Relaxed structures: R-3m GaGeTe(0001) on I4/mmm Dy2O2Te(102)

4 cells of GaGeTe(0001) on 1 of Dy2O2Te(102), with [1-210] along [010]; the film is strained by +4.1% and −3.8% in the plane and +0.0% along its normal. The learned potential PET-MAD placed the film on the substrate, for up to three pairs of terminations. DFT then relaxed up to 6 Å on each side of the interface, with the rest of the substrate held and the rest of the film rigid, and the same atoms of each slab alone.

The interface (28 Dy, 16 Ga, 16 Ge, 28 O and 30 Te atoms), relaxed in r2SCAN+rVV10:
118
Lattice="3.8985 0 0 0 14.6213 0 0 0 60.48" pbc="T T F"
Dy 0 8.562 7.852
O 1.948 9.496 8.096
Te 1.944 6.035 8.205
O 1.95 2.399 8.291
Dy 0 3.316 8.836
Dy 1.95 0.509 9.48
O 0 8.789 9.938
Te 3.891 12.494 9.859
O 3.898 1.449 9.966
Dy 1.948 9.761 10.375
Dy 3.898 6.817 11.012
Te 1.949 4.119 11.543
O 1.949 0.5 11.645
O 1.949 7.792 11.55
Dy 3.897 1.395 12.225
Dy 1.949 13.104 12.626
O 0 6.739 13.217
Te 0 10.395 13.217
O 0 14.05 13.217
Dy 1.949 7.657 13.796
Dy 0 4.782 14.288
Te 1.949 2.045 14.866
O 1.949 5.7 14.866
O 1.949 13.011 14.866
Dy 0 13.929 15.445
Dy 1.949 11.053 15.937
O 0 4.66 16.515
Te 0 8.316 16.515
O 0 11.971 16.515
Dy 1.949 5.579 17.094
Dy 0 2.703 17.585
O 1.949 3.621 18.164
O 1.949 10.932 18.164
Te 1.949 14.587 18.164
Dy 0 11.85 18.743
Dy 1.949 8.974 19.234
O 0 2.582 19.813
Te 0 6.237 19.813
O 0 9.892 19.813
Dy 1.949 3.5 20.392
Dy 0 0.624 20.883
O 1.949 1.542 21.462
O 1.949 8.853 21.462
Te 1.949 12.508 21.462
Dy 0 9.771 22.041
Dy 1.949 6.895 22.532
O 0 0.502 23.111
Te 0 4.158 23.111
O 0 7.813 23.111
Dy 1.949 1.421 23.69
Dy 0 13.166 24.181
O 1.949 6.774 24.76
Te 1.949 10.429 24.76
O 1.949 14.084 24.76
Dy 0 7.714 25.359
Dy 1.949 4.819 25.79
Te 3.896 2.121 26.399
O 3.898 5.713 26.366
O 0 13.025 26.411
Dy 1.949 13.985 26.961
Dy 0.001 11.05 27.585
O 1.948 4.763 28.043
O 1.95 12.027 28.023
Te 1.948 8.307 28.137
Dy 3.898 5.702 28.543
Dy 1.949 2.889 29.162
Te 0.002 0.175 29.616
O 3.898 3.791 29.71
O 0.001 11.283 29.802
Dy 1.95 12.181 30.131
Te 1.955 2.176 32.645
Te 0.005 5.822 32.642
Te 1.956 9.476 32.69
Te 0.006 13.035 32.895
Ga 0.006 3.44 33.928
Ga 1.954 7.064 33.937
Ga 1.955 14.472 33.991
Ga 0.006 10.625 34.054
Ge 0.005 3.464 36.378
Ge 1.954 7.117 36.385
Ge 1.954 14.43 36.419
Ge 0.005 10.748 36.452
Ge 0.005 1.069 37.206
Ge 1.954 4.725 37.206
Ge 0.005 8.38 37.206
Ge 1.954 12.035 37.206
Ga 0.007 1.073 39.631
Ga 1.957 4.728 39.631
Ga 0.007 8.383 39.631
Ga 1.957 12.039 39.631
Te 1.955 2.346 40.889
Te 0.006 6.001 40.889
Te 1.955 9.657 40.889
Te 0.006 13.312 40.889
Te 0.008 0.977 44.46
Te 1.958 4.633 44.46
Te 0.008 8.288 44.46
Te 1.958 11.943 44.46
Ga 1.957 2.248 45.717
Ga 0.008 5.904 45.717
Ga 1.957 9.559 45.717
Ga 0.008 13.214 45.717
Ge 1.955 2.245 48.141
Ge 0.006 5.9 48.141
Ge 1.955 9.555 48.141
Ge 0.006 13.211 48.141
Ge 0.005 3.51 48.949
Ge 1.954 7.166 48.949
Ge 0.005 10.821 48.949
Ge 1.954 14.476 48.949
Ga 0.011 3.566 51.372
Ga 1.96 7.221 51.372
Ga 0.011 10.877 51.372
Ga 1.96 14.532 51.372
Te 0.01 1.185 52.624
Te 1.96 4.84 52.624
Te 0.01 8.495 52.624
Te 1.96 12.151 52.624

The strained slab of R-3m GaGeTe(0001) alone (16 Ga, 16 Ge and 16 Te atoms), relaxed in r2SCAN+rVV10:
48
Lattice="3.8985 0 0 0 14.6213 0 0 0 33.6" pbc="T T F"
Te 1.953 2.12 6.853
Te 0.003 5.776 6.853
Te 1.953 9.431 6.853
Te 0.003 13.086 6.853
Ga 0.004 3.39 8.108
Ga 1.953 7.046 8.108
Ga 0.004 10.701 8.108
Ga 1.953 14.356 8.108
Ge 0.002 3.446 10.535
Ge 1.951 7.102 10.535
Ge 0.002 10.757 10.535
Ge 1.951 14.412 10.535
Ge 0.002 1.059 11.331
Ge 1.951 4.714 11.331
Ge 0.002 8.369 11.331
Ge 1.951 12.025 11.331
Ga 0.004 1.062 13.757
Ga 1.953 4.717 13.757
Ga 0.004 8.373 13.757
Ga 1.953 12.028 13.757
Te 1.952 2.335 15.015
Te 0.003 5.991 15.015
Te 1.952 9.646 15.015
Te 0.003 13.301 15.015
Te 0.005 0.967 18.586
Te 1.954 4.622 18.586
Te 0.005 8.277 18.586
Te 1.954 11.933 18.586
Ga 1.954 2.238 19.842
Ga 0.005 5.893 19.842
Ga 1.954 9.548 19.842
Ga 0.005 13.204 19.842
Ge 1.952 2.234 22.267
Ge 0.003 5.889 22.267
Ge 1.952 9.545 22.267
Ge 0.003 13.2 22.267
Ge 0.002 3.5 23.074
Ge 1.951 7.155 23.074
Ge 0.002 10.81 23.074
Ge 1.951 14.466 23.074
Ga 0.007 3.555 25.497
Ga 1.956 7.21 25.497
Ga 0.007 10.866 25.497
Ga 1.956 14.521 25.497
Te 0.007 1.174 26.75
Te 1.956 4.829 26.75
Te 0.007 8.484 26.75
Te 1.956 12.14 26.75
